Relaxed structures: P63/mmc CaIn2P2(10-10) on Fm-3m GeTe(100)

1 cell of CaIn2P2(10-10) on 4 of GeTe(100), with [1-210] along [011]; the film is strained by +4.2% and −3.5% in the plane and −0.2% along its normal. The learned potential PET-MAD placed the film on the substrate, for up to three pairs of terminations. DFT then relaxed up to 6 Å on each side of the interface, with the rest of the substrate held and the rest of the film rigid, and the same atoms of each slab alone.

The interface (14 Ca, 32 Ge, 28 In, 28 P and 32 Te atoms), relaxed in r2SCAN+rVV10:
134
Lattice="4.2036 0 0 0 16.8142 0 0 0 61.44" pbc="T T F"
Te 0.001 4.084 6.534
Te 0.001 8.287 6.534
Te 0.001 12.491 6.534
Te 0.001 16.695 6.534
Ge 2.103 2.269 6.706
Ge 2.103 6.472 6.706
Ge 2.103 10.676 6.706
Ge 2.103 14.879 6.706
Ge 4.2 0.091 9.368
Ge 4.2 4.295 9.368
Ge 4.2 8.499 9.368
Ge 4.2 12.702 9.368
Te 2.103 2.001 9.488
Te 2.103 6.205 9.488
Te 2.103 10.408 9.488
Te 2.103 14.612 9.488
Te 0 0 12.511
Ge 2.102 2.102 12.511
Te 0 4.204 12.511
Ge 2.102 6.305 12.511
Te 0 8.407 12.511
Ge 2.102 10.509 12.511
Te 0 12.611 12.511
Ge 2.102 14.713 12.511
Ge 0 0 15.483
Te 2.102 2.102 15.483
Ge 0 4.204 15.483
Te 2.102 6.305 15.483
Ge 0 8.407 15.483
Te 2.102 10.509 15.483
Ge 0 12.611 15.483
Te 2.102 14.713 15.483
Te 0 0 18.455
Ge 2.102 2.102 18.455
Te 0 4.204 18.455
Ge 2.102 6.305 18.455
Te 0 8.407 18.455
Ge 2.102 10.509 18.455
Te 0 12.611 18.455
Ge 2.102 14.713 18.455
Ge 0 0 21.428
Te 2.102 2.102 21.428
Ge 0 4.204 21.428
Te 2.102 6.305 21.428
Ge 0 8.407 21.428
Te 2.102 10.509 21.428
Ge 0 12.611 21.428
Te 2.102 14.713 21.428
Ge 2.099 2.016 24.34
Ge 2.097 14.601 24.329
Te 0 0.013 24.43
Te 0.001 4.221 24.52
Te 0.001 8.422 24.516
Te 0 12.62 24.476
Ge 2.099 6.222 24.643
Ge 2.099 10.411 24.642
Ge 4.199 16.685 27.181
Te 2.101 2.143 27.279
Ge 4.198 4.066 27.291
Ge 4.198 8.266 27.278
Ge 4.197 12.485 27.27
Te 2.101 14.755 27.271
Te 2.101 6.339 27.488
Te 2.101 10.562 27.484
In 2.093 1.402 30.117
In 2.094 15.438 30.13
P 4.195 2.692 30.898
P 4.196 14.149 30.904
Ca 2.093 4.408 32.121
Ca 2.094 12.44 32.128
In 4.196 1.416 33.216
P 4.194 5.986 33.187
P 4.197 10.866 33.194
In 4.196 15.438 33.215
In 2.092 7.045 34.297
In 2.095 9.809 34.304
P 2.094 2.496 34.376
P 2.094 14.36 34.376
Ca 4.193 4.275 35.508
Ca 4.197 12.584 35.509
In 2.098 1.382 36.739
P 2.089 5.935 36.7
P 2.098 10.929 36.704
In 2.087 15.48 36.733
In 4.19 7.073 37.84
In 4.2 9.79 37.842
P 4.197 2.521 37.877
P 4.193 14.342 37.872
Ca 2.091 4.228 39.031
Ca 2.095 12.636 39.031
In 4.2 1.382 40.225
P 4.191 5.935 40.187
P 4.199 10.929 40.191
In 4.189 15.48 40.22
In 2.089 7.073 41.327
In 2.098 9.79 41.33
P 2.095 2.521 41.364
P 2.091 14.342 41.359
Ca 4.193 4.228 42.518
Ca 4.197 12.636 42.518
In 2.098 1.382 43.713
P 2.089 5.935 43.674
P 2.098 10.929 43.678
In 2.087 15.48 43.707
In 4.19 7.073 44.814
In 4.2 9.79 44.817
P 4.193 14.342 44.846
P 4.197 2.521 44.85
Ca 2.091 4.228 46.005
Ca 2.095 12.636 46.005
In 4.2 1.382 47.2
P 4.191 5.935 47.161
P 4.199 10.929 47.165
In 4.189 15.48 47.194
P 2.095 2.521 48.337
In 2.089 7.073 48.301
In 2.098 9.79 48.303
P 2.091 14.342 48.333
Ca 4.192 4.164 49.517
Ca 4.193 12.699 49.514
In 2.091 1.388 50.743
P 2.089 5.965 50.669
P 2.094 10.906 50.671
In 2.087 15.484 50.736
P 4.192 2.494 51.836
In 4.19 7.052 51.809
In 4.196 9.829 51.818
P 4.19 14.372 51.83
Ca 2.089 4.033 52.87
Ca 2.09 12.833 52.872
P 4.19 5.763 54.2
P 4.196 11.119 54.213
In 2.087 7.049 54.887
In 2.095 9.832 54.91

The strained slab of P63/mmc CaIn2P2(10-10) alone (14 Ca, 28 In and 28 P atoms), relaxed in r2SCAN+rVV10:
70
Lattice="4.2036 0 0 0 16.8142 0 0 0 38.4" pbc="T T F"
In 2.089 1.412 6.947
In 2.089 15.482 6.965
P 4.191 2.754 7.485
P 4.191 14.132 7.484
Ca 2.088 4.456 8.855
Ca 2.09 12.427 8.853
In 4.191 1.432 9.871
P 4.19 5.984 9.88
P 4.192 10.9 9.88
In 4.191 15.452 9.872
P 2.089 2.501 11.029
In 2.088 7.075 10.989
In 2.091 9.81 10.991
P 2.089 14.381 11.027
Ca 4.189 4.308 12.205
Ca 4.193 12.574 12.205
In 2.095 1.393 13.419
P 2.086 5.945 13.38
P 2.094 10.939 13.384
In 2.084 15.491 13.413
In 4.187 7.083 14.521
In 4.197 9.801 14.523
P 4.193 2.531 14.557
P 4.19 14.352 14.552
Ca 2.088 4.238 15.712
Ca 2.092 12.646 15.712
In 4.197 1.393 16.906
P 4.187 5.945 16.867
P 4.196 10.939 16.871
In 4.186 15.491 16.9
P 2.091 2.531 18.044
In 2.085 7.083 18.008
In 2.095 9.801 18.01
P 2.088 14.352 18.039
Ca 4.19 4.238 19.199
Ca 4.194 12.646 19.199
In 2.095 1.393 20.393
P 2.086 5.945 20.355
P 2.094 10.939 20.358
In 2.084 15.491 20.387
P 4.193 2.531 21.531
In 4.187 7.083 21.495
In 4.197 9.801 21.497
P 4.19 14.352 21.526
Ca 2.088 4.238 22.686
Ca 2.092 12.646 22.686
P 4.187 5.945 23.842
P 4.196 10.939 23.845
In 4.197 1.393 23.88
In 4.186 15.491 23.874
P 2.091 2.531 25.018
In 2.085 7.083 24.982
In 2.095 9.801 24.984
P 2.088 14.352 25.013
Ca 4.189 4.174 26.198
Ca 4.19 12.71 26.195
P 2.085 5.975 27.35
In 2.087 1.398 27.423
P 2.09 10.916 27.352
In 2.084 15.494 27.417
P 4.189 2.505 28.516
In 4.187 7.062 28.489
In 4.193 9.839 28.498
P 4.187 14.382 28.511
Ca 2.085 4.043 29.551
Ca 2.087 12.844 29.552
P 4.187 5.773 30.88
P 4.193 11.13 30.893
In 2.084 7.059 31.567
In 2.092 9.842 31.591
